Relaxed surfaces of Nb3S5 (P1)

Miller indices refer to the conventional cell with roughly a = 7.9 Å, b = 8.9 Å, c = 9.3 Å, alpha = 94.0°, beta = 94.8°, gamma = 113.5°. A slab's termination, or an adsorbate's site, needn't be the most stable one. Unless it was free, the lattice is the bulk crystal's, which may come from another functional.

A (10-1) slab (24 Nb and 40 S atoms), relaxed in RPBE with the first 33 atoms held:
64
Lattice="8.9651 0 0 -3.8206 11.0895 0 0 0 27.0916" pbc="T T F"
Nb 1.256 6.622 6.577
S 1.953 4.762 7.835
S 2.581 8.142 7.781
S 7.039 0.398 7.904
S 1.278 1.448 7.907
S 7.66 3.675 7.913
S 5.139 5.853 7.893
S -0.671 7.013 7.868
S -3.178 9.249 7.885
S -0.014 10.369 7.895
S 4.496 2.557 7.962
Nb 0.633 3.322 9.449
Nb 4.481 7.728 9.42
Nb 1.944 9.986 9.429
Nb 3.173 1.057 9.517
Nb 6.413 2.214 9.519
Nb 3.865 4.418 9.497
Nb 7.028 5.507 9.498
Nb 1.295 6.642 9.471
Nb -1.274 8.889 9.478
Nb 5.129 11.074 9.48
S 7.038 0.329 11.009
S 1.233 1.534 11.033
S 1.915 4.821 10.991
S -0.605 7.014 10.993
S 2.555 8.108 10.966
S 5.696 9.153 11.003
S 0.128 10.272 11.049
S 4.425 2.51 11.086
S -1.167 3.697 11.069
S 5.068 5.996 11.054
Nb 5.791 4.07 12.315
Nb -1.902 10.665 12.276
S 3.19 1.072 13.978
S 6.419 2.214 13.977
S 0.655 3.308 14.003
S 3.856 4.431 14.019
S -1.894 5.524 13.989
S -1.236 8.854 14.033
S -3.795 11.053 14.024
S 1.342 6.653 14.143
S 4.487 7.746 14.127
S 1.977 9.921 14.134
Nb 5.112 0.771 15.569
Nb -0.601 1.842 15.566
Nb 2.554 2.936 15.564
Nb 5.772 4.05 15.574
Nb 0.01 5.08 15.583
Nb -2.5 7.365 15.602
Nb -1.883 10.694 15.598
Nb 3.256 6.239 15.683
Nb 0.67 8.484 15.681
Nb 3.913 9.602 15.677
S 3.196 1.129 17.125
S 6.428 2.23 17.112
S 7.07 5.478 17.134
S 0.041 0.018 17.173
S 0.648 3.256 17.151
S 3.868 4.365 17.169
S -1.244 8.863 17.188
S 1.169 6.434 17.284
S 4.742 7.697 17.295
S 1.885 10.208 17.271
Nb 2.573 8.123 17.925

A (10-1) slab (24 Nb and 40 S atoms), relaxed in RPBE with the first 33 atoms held:
64
Lattice="8.9651 0 0 -3.8206 11.0895 0 0 0 27.0916" pbc="T T F"
Nb 2.58 8.137 6.688
S 1.164 6.456 7.31
S 4.739 7.714 7.334
S 0.655 3.254 7.42
S 3.857 4.386 7.421
S 7.056 5.502 7.444
S -1.247 8.869 7.437
S 1.872 10.205 7.36
S -3.785 11.087 7.436
S 3.192 1.12 7.486
S 6.416 2.219 7.471
Nb 3.247 6.256 8.928
Nb 0.66 8.487 8.95
Nb 5.108 0.765 9.047
Nb -0.604 1.843 9.007
Nb 2.56 2.944 9.024
Nb 5.77 4.055 8.997
Nb 0.005 5.087 8.98
Nb -2.512 7.375 9.016
Nb 3.892 9.602 8.955
Nb -1.888 10.695 9.024
S 0.651 3.327 10.546
S 1.321 6.629 10.466
S 4.469 7.759 10.522
S 1.956 9.921 10.53
S 3.201 1.081 10.64
S 6.429 2.224 10.589
S 3.875 4.451 10.566
S -1.891 5.514 10.569
S -1.247 8.847 10.598
S 5.147 11.063 10.575
Nb 5.791 4.07 12.276
Nb -1.902 10.665 12.315
S 1.235 1.539 13.529
S 4.429 2.519 13.523
S -1.17 3.691 13.535
S 0.128 10.281 13.537
S 7.04 0.335 13.56
S 1.937 4.799 13.607
S 5.082 5.989 13.555
S -0.626 7.006 13.598
S 2.583 8.126 13.643
S 5.695 9.137 13.551
Nb 3.171 1.058 15.069
Nb 6.418 2.209 15.075
Nb 0.638 3.313 15.14
Nb 3.875 4.417 15.112
Nb 7.033 5.502 15.107
Nb 1.299 6.64 15.113
Nb -1.275 8.891 15.101
Nb 5.135 11.069 15.085
Nb 4.499 7.73 15.177
Nb 1.95 9.996 15.157
S 4.5 2.547 16.637
S 7.054 0.393 16.677
S 1.276 1.437 16.672
S 7.67 3.665 16.686
S 5.147 5.857 16.715
S -0.662 7.02 16.717
S -3.17 9.259 16.694
S -0.013 10.368 16.687
S 1.952 4.762 16.756
S 2.584 8.144 16.805
Nb 1.261 6.626 18.012

A (10-1) slab with O added as an adsorbate (24 Nb, 1 O and 40 S atoms), relaxed in RPBE with the first 33 atoms held:
65
Lattice="8.9651 0 0 -3.8206 11.0895 0 0 0 27.0916" pbc="T T F"
Nb 2.58 8.137 6.688
S 1.164 6.456 7.31
S 4.739 7.714 7.334
S 0.655 3.254 7.42
S 3.857 4.386 7.421
S 7.056 5.502 7.444
S -1.247 8.869 7.437
S 1.872 10.205 7.36
S -3.785 11.087 7.436
S 3.192 1.12 7.486
S 6.416 2.219 7.471
Nb 3.247 6.256 8.928
Nb 0.66 8.487 8.95
Nb 5.108 0.765 9.047
Nb -0.604 1.843 9.007
Nb 2.56 2.944 9.024
Nb 5.77 4.055 8.997
Nb 0.005 5.087 8.98
Nb -2.512 7.375 9.016
Nb 3.892 9.602 8.955
Nb -1.888 10.695 9.024
S 0.651 3.327 10.546
S 1.321 6.629 10.466
S 4.469 7.759 10.522
S 1.956 9.921 10.53
S 3.201 1.081 10.64
S 6.429 2.224 10.589
S 3.875 4.451 10.566
S -1.891 5.514 10.569
S -1.247 8.847 10.598
S 5.147 11.063 10.575
Nb 5.791 4.07 12.276
Nb -1.902 10.665 12.315
S 1.233 1.542 13.522
S 4.437 2.503 13.504
S -1.168 3.683 13.529
S 5.091 5.99 13.548
S 5.682 9.138 13.539
S 0.128 10.275 13.534
S 7.033 0.324 13.551
S 1.942 4.792 13.596
S -0.625 7.009 13.588
S 2.576 8.115 13.636
Nb 3.174 1.06 15.056
Nb 6.421 2.196 15.062
Nb 0.646 3.307 15.131
Nb 3.89 4.401 15.084
Nb 7.041 5.509 15.089
Nb 1.292 6.626 15.086
Nb -1.296 8.891 15.081
Nb 5.13 11.066 15.074
Nb 4.5 7.727 15.164
Nb 1.946 9.983 15.151
S 4.502 2.544 16.618
S 7.045 0.375 16.665
S 1.279 1.435 16.659
S 7.668 3.66 16.664
S 2 4.768 16.735
S 5.161 5.853 16.685
S -0.654 7.057 16.703
S -3.185 9.251 16.679
S -0.02 10.366 16.663
S 2.523 8.056 16.791
Nb 1.237 6.574 18.226
O 1.57 6.908 19.879

A (10-1) slab with O added as an adsorbate (24 Nb, 1 O and 40 S atoms), relaxed in RPBE with the first 33 atoms held:
65
Lattice="8.9651 0 0 -3.8206 11.0895 0 0 0 27.0916" pbc="T T F"
Nb 1.256 6.622 6.577
S 1.953 4.762 7.835
S 2.581 8.142 7.781
S 7.039 0.398 7.904
S 1.278 1.448 7.907
S 7.66 3.675 7.913
S 5.139 5.853 7.893
S -0.671 7.013 7.868
S -3.178 9.249 7.885
S -0.014 10.369 7.895
S 4.496 2.557 7.962
Nb 0.633 3.322 9.449
Nb 4.481 7.728 9.42
Nb 1.944 9.986 9.429
Nb 3.173 1.057 9.517
Nb 6.413 2.214 9.519
Nb 3.865 4.418 9.497
Nb 7.028 5.507 9.498
Nb 1.295 6.642 9.471
Nb -1.274 8.889 9.478
Nb 5.129 11.074 9.48
S 7.038 0.329 11.009
S 1.233 1.534 11.033
S 1.915 4.821 10.991
S -0.605 7.014 10.993
S 2.555 8.108 10.966
S 5.696 9.153 11.003
S 0.128 10.272 11.049
S 4.425 2.51 11.086
S -1.167 3.697 11.069
S 5.068 5.996 11.054
Nb 5.791 4.07 12.315
Nb -1.902 10.665 12.276
S 3.201 1.069 13.976
S 6.421 2.217 13.98
S 0.668 3.321 14.015
S 3.872 4.437 14.012
S -1.893 5.523 13.995
S -1.238 8.857 14.016
S -3.79 11.058 14.009
S 1.331 6.64 14.118
S 4.506 7.75 14.09
S 1.97 9.949 14.101
Nb 5.12 0.755 15.578
Nb -0.6 1.863 15.566
Nb 2.562 2.93 15.563
Nb 5.784 4.047 15.575
Nb 0.02 5.105 15.596
Nb 3.255 6.279 15.638
Nb -2.517 7.369 15.599
Nb 0.69 8.487 15.633
Nb 3.892 9.588 15.627
Nb -1.877 10.702 15.582
S 0.039 0.02 17.132
S 3.203 1.115 17.122
S 6.43 2.22 17.115
S 0.662 3.274 17.147
S 3.869 4.378 17.134
S 7.069 5.494 17.133
S -1.249 8.866 17.147
S 1.254 6.552 17.212
S 4.638 7.728 17.213
S 1.923 10.079 17.197
Nb 2.605 8.127 18.369
O 2.601 8.128 20.087

A (10-1) slab (24 Nb and 40 S atoms), relaxed in r2SCAN with the first 22 atoms held:
64
Lattice="8.8948 0 0 -3.7901 11.0035 0 0 0 26.8518" pbc="T T F"
S 6.981 0.337 12.188
S 1.228 1.531 12.195
S 4.387 2.483 12.238
S -1.154 3.664 12.226
S 1.908 4.775 12.174
S 5.027 5.95 12.215
S -0.611 6.954 12.179
S 2.537 8.05 12.157
S 5.646 9.078 12.177
S 0.129 10.197 12.215
Nb 5.744 4.035 13.441
Nb -1.889 10.586 13.411
S 3.175 1.078 15.043
S 6.379 2.199 15.085
S 0.648 3.291 15.109
S 3.835 4.414 15.103
S -1.875 5.477 15.095
S 4.441 7.701 15.125
S -1.234 8.78 15.077
S 1.938 9.852 15.122
S 5.105 10.979 15.103
S 1.31 6.58 15.174
Nb 1.243 6.578 7.779
S 1.937 4.735 9.029
S 2.555 8.076 8.985
S 6.985 0.389 9.095
S 1.264 1.436 9.09
S 4.46 2.538 9.137
S 7.605 3.65 9.095
S 5.095 5.815 9.08
S -0.66 6.959 9.069
S -3.154 9.177 9.079
S -0.006 10.277 9.084
Nb 0.634 3.3 10.623
Nb 4.441 7.673 10.603
Nb 1.935 9.907 10.617
Nb 3.148 1.048 10.678
Nb 6.363 2.196 10.685
Nb 3.832 4.383 10.666
Nb 6.973 5.467 10.671
Nb 1.285 6.59 10.672
Nb -1.264 8.815 10.659
Nb 5.088 10.989 10.658
Nb 5.067 0.76 16.615
Nb 2.537 2.923 16.638
Nb -2.49 7.318 16.636
Nb -0.599 1.829 16.653
Nb 5.724 4.025 16.665
Nb 0.007 5.047 16.659
Nb 3.221 6.206 16.708
Nb 0.652 8.421 16.69
Nb 3.861 9.528 16.689
Nb -1.873 10.613 16.65
S 3.168 1.115 18.171
S 6.365 2.202 18.18
S 0.647 3.237 18.222
S 3.824 4.362 18.225
S 7.008 5.462 18.196
S -1.231 8.794 18.212
S -3.764 10.996 18.216
S 1.157 6.408 18.316
S 4.699 7.65 18.299
S 1.856 10.118 18.28
Nb 2.561 8.069 18.945

A (001) slab (48 Nb and 80 S atoms), relaxed in r2SCAN with the first 68 atoms held:
128
Lattice="8.8948 0 0 -2.5922 14.4943 0 0 0 33.0636" pbc="T T F"
Nb 2.495 5.676 11.973
Nb 5.647 12.923 11.973
S 3.161 0.147 12.244
S 6.312 7.394 12.244
S 3.741 3.548 12.404
S 6.892 10.795 12.404
Nb 5.682 5.086 12.831
Nb -0.062 12.333 12.831
S 6.899 2.982 13.171
S 0.604 6.775 13.181
S 1.156 10.229 13.171
S 3.756 14.022 13.181
Nb 8.257 1.119 13.791
Nb -0.02 4.418 13.81
Nb 2.513 8.366 13.791
Nb 3.131 11.666 13.81
S 3.789 6.189 14.068
S -1.954 13.437 14.068
S 1.358 2.335 14.159
S 4.509 9.582 14.159
Nb 3.13 3.851 14.761
Nb 6.281 11.098 14.761
S 6.973 5.511 14.941
S 1.23 12.758 14.941
S 4.42 1.76 15.111
S -1.323 9.007 15.111
Nb 6.338 3.223 15.624
Nb 0.595 10.471 15.624
S 1.21 4.927 15.899
S 4.361 12.174 15.899
S 7.54 1.071 16.064
S 1.796 8.318 16.064
Nb 0.595 2.615 16.532
Nb 3.746 9.863 16.532
S 4.43 4.366 16.822
S -1.314 11.613 16.822
S 1.902 0.543 16.919
S 5.053 7.79 16.919
Nb 3.79 2.038 17.478
Nb 6.942 9.285 17.478
S 7.601 3.733 17.688
S 1.858 10.98 17.688
S -0.694 7.198 17.841
S 2.457 14.445 17.841
Nb 6.92 1.451 18.388
Nb 1.176 8.698 18.388
S 1.874 3.121 18.635
S 5.026 10.368 18.635
S 2.415 6.61 18.685
S 5.567 13.857 18.685
Nb 1.276 0.765 19.306
Nb 3.775 4.745 19.25
Nb 4.427 8.012 19.306
Nb -1.968 11.992 19.25
S 5.049 2.557 19.584
S 5.793 5.956 19.593
S -0.694 9.804 19.584
S 0.05 13.203 19.593
Nb 4.45 0.212 20.213
Nb -1.294 7.459 20.213
S 8.252 1.898 20.492
S 2.509 9.145 20.492
S -0.04 5.341 20.558
S 3.111 12.589 20.558
Nb 1.857 6.799 21.115
Nb 5.008 14.046 21.115
S 2.522 1.27 21.386
S 5.673 8.517 21.386
S 6.959 1.205 7.326
S 4.841 3.184 7.649
S 5.682 6.686 7.646
S 2.087 9.242 7.569
S -1.047 10.389 7.615
S 0.04 14.076 7.712
Nb 4.285 8.55 7.88
Nb 4.462 0.845 8.394
Nb -1.446 8.265 8.538
S -0.02 6.231 8.593
S 3.087 13.201 8.754
Nb 7.448 0.238 9.309
Nb 1.906 7.605 9.3
S 3.04 5.493 9.493
S 6.229 12.765 9.478
S 2.542 1.963 9.602
S 5.513 9.3 9.701
Nb 4.314 3.518 9.875
Nb -1.37 10.807 9.971
Nb -0.643 14.137 10.147
Nb 5.045 6.9 10.196
S 6.377 4.807 10.424
S 0.638 12.06 10.447
S 5.682 1.4 10.51
S -0.012 8.7 10.487
Nb -0.672 6.341 11.067
Nb 2.484 13.552 11.101
S -0.004 0.77 11.333
S 0.583 4.233 11.397
S 3.122 8.025 11.38
S 3.754 11.45 11.432
S 3.127 4.66 21.562
S 6.296 11.909 21.551
Nb 5.032 6.212 21.964
Nb -0.683 13.455 21.98
S 6.313 4.102 22.091
S 0.54 11.333 22.143
S 5.688 0.645 22.345
S -0.039 7.907 22.35
Nb -0.645 5.55 22.902
Nb 2.477 12.797 22.899
Nb 7.553 2.28 23.049
Nb 1.864 9.554 23.086
S 3.885 10.683 23.081
S 0.775 3.428 23.202
S -0.01 0.059 23.258
S 3.133 7.331 23.271
Nb 2.439 5.052 23.839
Nb 5.462 12.301 23.84
S 6.308 6.504 24.168
S 0.536 13.711 24.234
Nb 5.874 4.157 24.421
Nb 0.103 11.359 24.496
S 0.552 5.959 25.136
S 6.804 10.815 25.101
S 3.704 13.128 25.054
Nb -0.407 3.69 25.243
S 1.454 9.704 25.422
S 6.744 2.09 25.456
S 3.656 3.94 25.471

A (011) slab (24 Nb and 40 S atoms), relaxed in r2SCAN with the first 22 atoms held:
64
Lattice="7.9027 0 0 -2.7717 12.963 0 0 0 26.2956" pbc="T T F"
Nb 4.588 1.581 11.544
Nb -1.799 9.45 11.533
Nb 2.495 4.231 11.562
Nb 0.351 6.779 11.598
Nb 3.937 12 11.588
S 6.009 2.767 13.142
S 0.249 0.208 13.239
S -0.355 10.597 13.153
S 3.875 5.394 13.264
S 1.754 7.962 13.27
S 1.522 3.437 13.739
S 5.199 8.682 13.745
S 3.647 0.837 13.771
S -0.639 6.024 13.756
S 3.033 11.208 13.775
Nb 6.058 0.636 14.451
Nb 3.921 3.24 14.49
Nb 1.751 5.805 14.462
Nb -0.353 8.434 14.462
Nb 5.443 11.024 14.48
Nb -0.726 3.78 14.947
Nb 0.812 11.569 14.995
S 2.935 4.598 7.445
S -1.183 9.959 7.362
S 4.595 12.474 7.483
S 5.415 2.198 7.595
S 1.062 7.44 7.577
S 2.951 0.264 8.035
S 6.593 5.433 8.041
S 4.467 7.999 7.961
S 2.236 10.579 8.054
Nb 5.343 0.001 8.714
Nb -1.082 7.82 8.69
Nb 4.651 10.427 8.736
Nb 3.447 2.623 8.764
Nb 1.111 5.457 8.815
Nb 4.425 5.819 9.106
Nb 0.106 11.008 9.053
S 6.726 1.171 10.366
S 0.371 8.969 10.398
S -1.853 11.668 10.371
S 4.737 3.8 10.452
S 2.524 6.526 10.485
S 2.253 1.886 10.786
S 0.146 4.442 10.822
S 5.859 7.049 10.858
S 3.736 9.626 10.882
S 1.569 12.184 10.893
S 5.264 4.607 16.053
S 3.237 6.914 16.18
S 1.347 9.544 16.241
S 7.478 1.827 16.271
S -1.056 12.433 16.261
S 2.873 2.38 16.518
S 0.791 4.924 16.714
S -1.34 7.612 16.669
S 4.458 10.154 16.729
S 2.233 12.891 16.714
Nb -0.985 10.051 16.798
Nb 1.033 7.344 17.007
Nb 4.646 12.509 17.008
Nb 5.206 2.434 17.157
Nb 3.214 4.669 17.227
S 4.5 3.74 19.066

A (10-1) slab (24 Nb and 40 S atoms), relaxed in r2SCAN with the first 32 atoms held:
64
Lattice="8.8948 0 0 -3.7901 11.0035 0 0 0 25.2197" pbc="T T F"
S 1.908 4.775 10.542
S -0.611 6.954 10.547
S 2.537 8.05 10.525
S 5.646 9.078 10.545
S 6.981 0.337 10.555
S 1.228 1.531 10.563
S 4.387 2.483 10.606
S -1.154 3.664 10.594
S 5.027 5.95 10.583
S 0.129 10.197 10.582
Nb 5.744 4.035 11.809
Nb -1.889 10.586 11.779
S 3.175 1.078 13.411
S -1.234 8.78 13.445
S 6.379 2.199 13.453
S 0.648 3.291 13.477
S 3.835 4.414 13.47
S -1.875 5.477 13.463
S 1.31 6.58 13.541
S 4.441 7.701 13.493
S 1.938 9.852 13.489
S 5.105 10.979 13.471
Nb 5.046 0.7 14.996
Nb 2.576 2.905 15.009
Nb -2.534 7.354 15.021
Nb -1.873 10.621 15.014
Nb -0.598 1.844 15.054
Nb 5.726 4.022 15.056
Nb 0.018 5.063 15.068
Nb 3.211 6.248 15.078
Nb 0.675 8.42 15.061
Nb 3.826 9.513 15.061
S 1.931 4.74 7.448
S 2.542 8.055 7.414
S 6.994 0.382 7.477
S 1.281 1.442 7.469
S 4.456 2.541 7.526
S 7.607 3.661 7.49
S 5.092 5.825 7.48
S -0.652 6.957 7.486
S -3.156 9.173 7.459
S 0.004 10.257 7.481
Nb 0.659 3.308 8.99
Nb 1.281 6.586 8.978
Nb 4.426 7.693 8.97
Nb -1.283 8.79 9.042
Nb 1.959 9.89 8.984
Nb 5.104 10.997 9.034
Nb 3.158 1.043 9.051
Nb 6.372 2.198 9.067
Nb 3.808 4.368 9.052
Nb 6.974 5.499 9.055
S 3.201 1.061 16.555
S 0.902 3.075 16.611
S 3.822 4.386 16.599
S 6.814 5.679 16.575
S -1.24 8.798 16.578
S -3.778 10.976 16.586
S 6.337 2.162 16.656
S 4.439 7.734 16.732
S 1.917 9.883 16.704
Nb 1.983 7.419 17.196
Nb -1.015 3.895 17.409
S 0.621 5.798 18.138

A (100) slab (24 Nb and 40 S atoms), relaxed in r2SCAN with the first 26 atoms held:
64
Lattice="8.8948 0 0 -0.6388 9.2105 0 0 0 28.6548" pbc="T T F"
S 2.537 5.041 11.668
S 1.908 0.504 11.914
Nb 1.278 2.887 11.927
S 5.74 5.861 12.433
Nb 5.105 8.326 12.389
Nb 4.407 3.718 12.62
S 5.027 1.366 12.713
S 0.009 6.672 13.165
S 8.284 2.149 13.342
Nb 7.658 4.546 13.412
S 3.196 7.526 13.894
S 2.537 2.993 14.042
Nb 1.937 5.379 14.072
S 6.381 8.336 14.583
S 5.646 3.758 14.729
Nb 5.088 6.194 14.837
S 0.671 9.119 15.363
S 0.129 4.58 15.489
Nb 8.274 6.973 15.527
S 4.441 0.788 16.059
S 3.191 5.463 16.216
Nb 2.572 7.863 16.309
Nb 7.006 4.092 16.649
S 7.661 1.636 16.729
S 6.333 6.361 17.002
Nb 5.722 8.738 16.989
S -0.048 4.684 7.272
S 0.623 8.896 7.251
S 6.09 7.085 7.752
Nb 8.39 6.882 7.9
S 4.469 0.671 8.137
S 3.186 5.626 8.224
Nb 2.436 7.874 8.606
S 7.569 1.554 8.834
Nb 1.197 4.964 9.254
Nb 5.658 8.724 9.365
S 1.882 2.479 9.498
Nb 0.635 0.335 9.785
S 0.565 7.167 10.035
S 5.088 3.304 10.256
Nb 3.825 1.198 10.529
S 3.673 7.916 10.583
S 8.244 4.146 10.987
Nb 6.975 2.015 11.242
S 7.152 8.871 11.307
S 1.951 2.4 17.395
S 0.598 7.076 17.646
Nb 0.675 0.306 17.739
S 5.117 3.327 18.08
Nb 3.839 1.16 18.435
S 3.878 7.947 18.491
S 8.347 4.18 18.75
Nb 7.048 2.058 19.121
S 6.991 8.876 19.136
Nb 1.721 7.413 19.61
Nb 1.386 2.861 19.673
S 1.92 0.534 19.983
S 2.6 4.944 20
Nb 4.634 3.701 20.36
S 5.108 1.383 20.614
Nb 7.581 4.576 20.97
S 0.044 6.582 21.075
S 8.417 2.406 21.335
S 5.606 4.867 22.171

A (110) slab (36 Nb and 60 S atoms), relaxed in r2SCAN with the first 40 atoms held:
96
Lattice="9.2327 0 0 -0.0481 14.058 0 0 0 28.4149" pbc="T T F"
S 5.229 2.581 11.607
S 8.94 8.208 11.62
S 1.523 11 11.62
S 0.479 1.707 11.944
S 2.278 4.474 11.93
S 4.19 7.274 11.891
S 5.992 10.109 11.944
S 7.826 12.898 11.934
Nb 2.741 6.236 13.617
Nb 8.321 0.612 13.679
Nb 0.867 3.428 13.68
Nb 4.568 8.998 13.662
Nb 6.336 11.84 13.663
S 5.908 0.237 13.918
Nb 7.289 5.246 13.937
S 0.351 5.893 13.93
S 2.146 8.61 13.858
S 3.896 11.32 13.928
Nb 3.55 13.672 13.877
S 7.663 2.909 13.976
S 2.922 2.078 14.199
S 4.786 4.871 14.212
S 6.623 7.7 14.228
S 1.054 13.298 14.193
S 8.387 10.522 14.257
Nb 1.513 0.989 15.934
Nb 3.342 3.806 15.986
Nb 5.163 6.641 15.956
Nb 7.002 9.451 15.996
Nb 8.829 12.246 15.969
S 2.695 6.251 16.062
S 4.566 9.015 16.147
S 6.332 11.881 16.117
S 8.324 0.584 16.16
S 0.908 3.376 16.16
S 3.526 13.708 16.431
S 5.376 2.485 16.485
S 7.211 5.274 16.474
S 9.048 8.142 16.485
S 1.615 10.908 16.471
S 6.632 3.658 7.477
S 2.954 11.997 7.484
S 3.449 1.708 8.034
S 6.536 7.609 8.786
S 8.414 10.534 8.972
Nb 3.417 13.678 9.103
Nb 5.323 2.546 9.189
Nb 6.947 5.235 9.203
Nb 1.528 11.088 9.229
Nb 8.848 8.226 9.308
S 0.937 13.524 9.315
S 4.431 4.88 9.402
S 1.669 6.948 9.462
Nb 4.238 7.158 9.521
S 7.3 1.197 9.617
S 3.554 9.638 9.627
S 5.489 12.466 9.625
Nb 8.025 12.799 9.594
S 9.087 4.1 9.675
Nb 5.825 0.192 11.394
Nb 7.681 3.003 11.427
Nb 0.271 5.819 11.401
Nb 2.14 8.583 11.37
Nb 3.969 11.418 11.427
S 3.288 13.885 11.497
S 6.988 5.45 11.592
Nb 3.972 1.364 18.197
Nb 5.738 4.213 18.189
Nb 7.683 7.051 18.221
Nb 0.22 9.832 18.221
Nb 2.11 12.657 18.182
S 1.555 0.97 18.43
S 7.801 2.895 18.51
S 3.307 3.694 18.487
Nb 2.92 6.061 18.53
S 5.26 6.662 18.47
S 2.303 8.534 18.528
S 7.004 9.355 18.541
S 4.104 11.257 18.519
S 8.932 12.288 18.486
S 0.426 5.582 18.646
Nb 6.598 11.728 18.581
S 6.11 0.139 18.661
Nb 0.955 7.416 20.233
Nb 2.671 10.266 20.178
Nb 4.552 12.983 20.218
Nb 6.572 1.98 20.331
Nb 8.155 4.398 20.32
S 5.779 4.226 20.653
S 2.181 12.577 20.732
S 4.19 1.31 20.768
S 7.829 6.838 20.785
S 0.37 9.76 20.756
S 2.818 6.237 20.996
S 6.375 11.763 21.029
S 8.417 2.515 21.767

A (01-1) slab (24 Nb and 40 S atoms), relaxed in r2SCAN with the first 21 atoms held:
64
Lattice="7.9027 0 0 -3.5806 11.5894 0 0 0 27.5518" pbc="T T F"
Nb 6.073 1.395 11.73
S 3.683 2.123 11.863
S -1.133 5.458 11.917
Nb 4.674 4.356 12.352
S 2.266 5.103 12.519
S -2.557 8.51 12.461
Nb 3.253 7.359 13.032
S 0.841 8.058 13.149
S 3.904 11.477 13.074
Nb 1.783 10.359 13.619
S 6.076 2.839 13.728
S -0.582 11.087 13.824
Nb 3.97 1.712 14.34
S 4.708 5.796 14.338
S 1.619 2.454 14.499
Nb 2.523 4.742 14.995
S 3.204 8.915 14.99
S 0.155 5.416 15.086
S 5.464 0.161 15.615
Nb 1.115 7.635 15.622
S -1.284 8.404 15.726
S -1.291 4.641 7.409
S 0.217 10.682 7.805
S 5.216 7.55 7.984
S 2.247 2.179 8.3
Nb -0.418 6.656 8.275
S 3.843 10.506 8.538
Nb -1.75 9.717 8.796
S 5.883 1.816 9.23
S 1.151 5.105 9.214
Nb 0.398 1.069 9.324
Nb 3.514 0.669 9.517
Nb -1.094 4.104 9.795
S 4.443 4.82 9.923
S -0.344 8.354 10.062
Nb 5.434 7.016 10.477
S 3.019 7.772 10.561
S -1.824 11.217 10.772
Nb 0.776 6.565 11.077
Nb 3.952 10.043 11.072
S 0.281 2.559 11.216
S 1.554 10.749 11.158
Nb 4.372 7.302 16.218
Nb -0.305 10.672 16.262
S -2.661 11.373 16.284
S 3.98 3.236 16.357
S -0.558 2.755 16.837
Nb 1.86 2.023 16.909
S 2.464 6.134 17.07
Nb 0.361 4.994 17.513
Nb 5.166 1.51 17.588
S 5.902 5.733 17.583
S 1.054 9.104 17.634
Nb -1.067 8.011 18.19
S 4.421 8.692 18.165
S 3.174 0.476 18.425
Nb -2.47 10.896 18.643
S 1.746 3.474 18.961
S 6.767 0.197 19.12
Nb -0.459 2.567 19.186
S 5.113 3.041 19.717
S 0.35 6.433 19.665
Nb -1.562 5.078 19.809
S -1.294 9.43 20.15

A (01-1) slab (48 Nb and 80 S atoms), relaxed in r2SCAN with the first 42 atoms held:
128
Lattice="12.1299 0 0 4.6655 15.1011 0 0 0 27.6486" pbc="T T F"
Nb 1.873 1.336 11.73
Nb 4.206 8.887 11.73
S 3.274 3.405 11.863
S 7.882 7.022 11.917
S 5.607 10.956 11.863
S 10.214 14.572 11.917
Nb 5.115 1.8 12.352
Nb 7.447 9.35 12.352
S 6.54 3.879 12.519
S 11.219 7.481 12.461
S 8.872 11.43 12.519
S 13.552 15.032 12.461
Nb 8.404 2.27 13.032
Nb 10.737 9.821 13.032
S 12.146 0.433 13.074
S 9.784 4.368 13.149
S 14.479 7.983 13.074
S 12.117 11.919 13.149
Nb 11.704 2.789 13.619
Nb 14.037 10.34 13.619
S 3.252 0.907 13.728
S 5.585 8.457 13.728
S 13.097 4.834 13.824
S 15.43 12.384 13.824
S 6.481 1.341 14.338
Nb 2.797 3.252 14.34
S 8.814 8.892 14.338
Nb 5.13 10.803 14.34
S 4.2 5.279 14.499
S 6.532 12.83 14.499
S 9.905 1.858 14.99
Nb 6.119 3.74 14.995
S 12.238 9.409 14.99
Nb 8.451 11.29 14.995
S 7.461 5.804 15.086
S 9.794 13.354 15.086
S 0.873 2.282 15.615
Nb 9.298 4.231 15.622
S 3.206 9.833 15.615
Nb 11.631 11.782 15.622
S 10.741 6.296 15.726
S 13.074 13.847 15.726
S 9.471 14.983 7.409
S 14.806 11.704 7.836
S 11.872 4.183 7.925
S 8.014 0.337 7.975
S 10.189 7.454 8.03
S 3.52 4.737 8.187
S 6.078 12.29 8.299
Nb 11.136 13.554 8.274
S 11.235 0.744 8.534
Nb 9.575 5.236 8.477
S 13.597 8.34 8.567
S 7.13 5.185 8.793
Nb 14.456 13.882 8.798
Nb 12.274 6.357 8.964
S 2.283 1.385 9.227
S 4.702 8.877 9.21
S 9.196 12.51 9.217
Nb 3.252 6.81 9.337
Nb 5.575 14.378 9.327
Nb 1.715 4.034 9.524
Nb 4.278 11.514 9.55
S 7.923 9.335 9.841
Nb 8.897 14.948 9.8
S 5.623 1.892 9.921
Nb 6.587 7.327 9.895
S 12.737 12.958 10.058
Nb 7.425 0.281 10.471
S 8.856 2.379 10.543
S 10.645 5.469 10.545
Nb 9.802 7.822 10.499
S 11.182 9.926 10.53
S 15.912 13.519 10.77
S 13.731 5.989 10.9
Nb 8.369 4.877 10.968
Nb 10.754 0.797 11.066
Nb 13.083 8.391 11.094
Nb 10.705 12.415 11.081
S 12.139 2.874 11.162
S 4.721 6.489 11.25
S 14.491 10.453 11.165
S 7.025 14.075 11.226
Nb 8.021 1.215 16.214
Nb 10.347 8.802 16.217
Nb 12.618 4.698 16.265
S 13.99 6.735 16.285
Nb 14.945 12.222 16.262
S 16.303 14.267 16.255
S 4.254 2.788 16.366
S 6.591 10.346 16.363
S 5.139 7.264 16.839
S 7.436 14.824 16.84
Nb 3.724 5.175 16.911
Nb 6.048 12.743 16.907
S 7.467 3.38 17.068
S 9.796 10.965 17.089
Nb 7.003 5.723 17.513
Nb 9.293 13.311 17.536
S 6.06 0.28 17.56
Nb 2.234 2.145 17.575
S 10.72 3.859 17.63
S 8.405 7.762 17.587
Nb 4.579 9.754 17.573
S 13.037 11.421 17.647
S 9.323 0.768 18.147
Nb 10.309 6.2 18.194
S 11.663 8.311 18.161
Nb 12.617 13.779 18.188
S 1.86 4.365 18.42
S 4.194 11.918 18.428
Nb 13.476 6.692 18.64
Nb 15.808 14.225 18.617
S 12.468 1.19 18.953
S 5.136 4.834 18.965
S 7.437 12.466 18.982
S 2.872 8.57 19.098
Nb 6.818 14.791 19.132
Nb 4.926 7.202 19.186
S 8.381 5.306 19.658
S 6.063 9.3 19.684
S 10.681 13.06 19.674
Nb 7.645 7.524 19.814
Nb 5.593 0.302 19.869
S 3.537 1.517 19.926
S 14.1 13.515 20.116
S 11.733 6.003 20.151
S 7.23 1.34 20.82
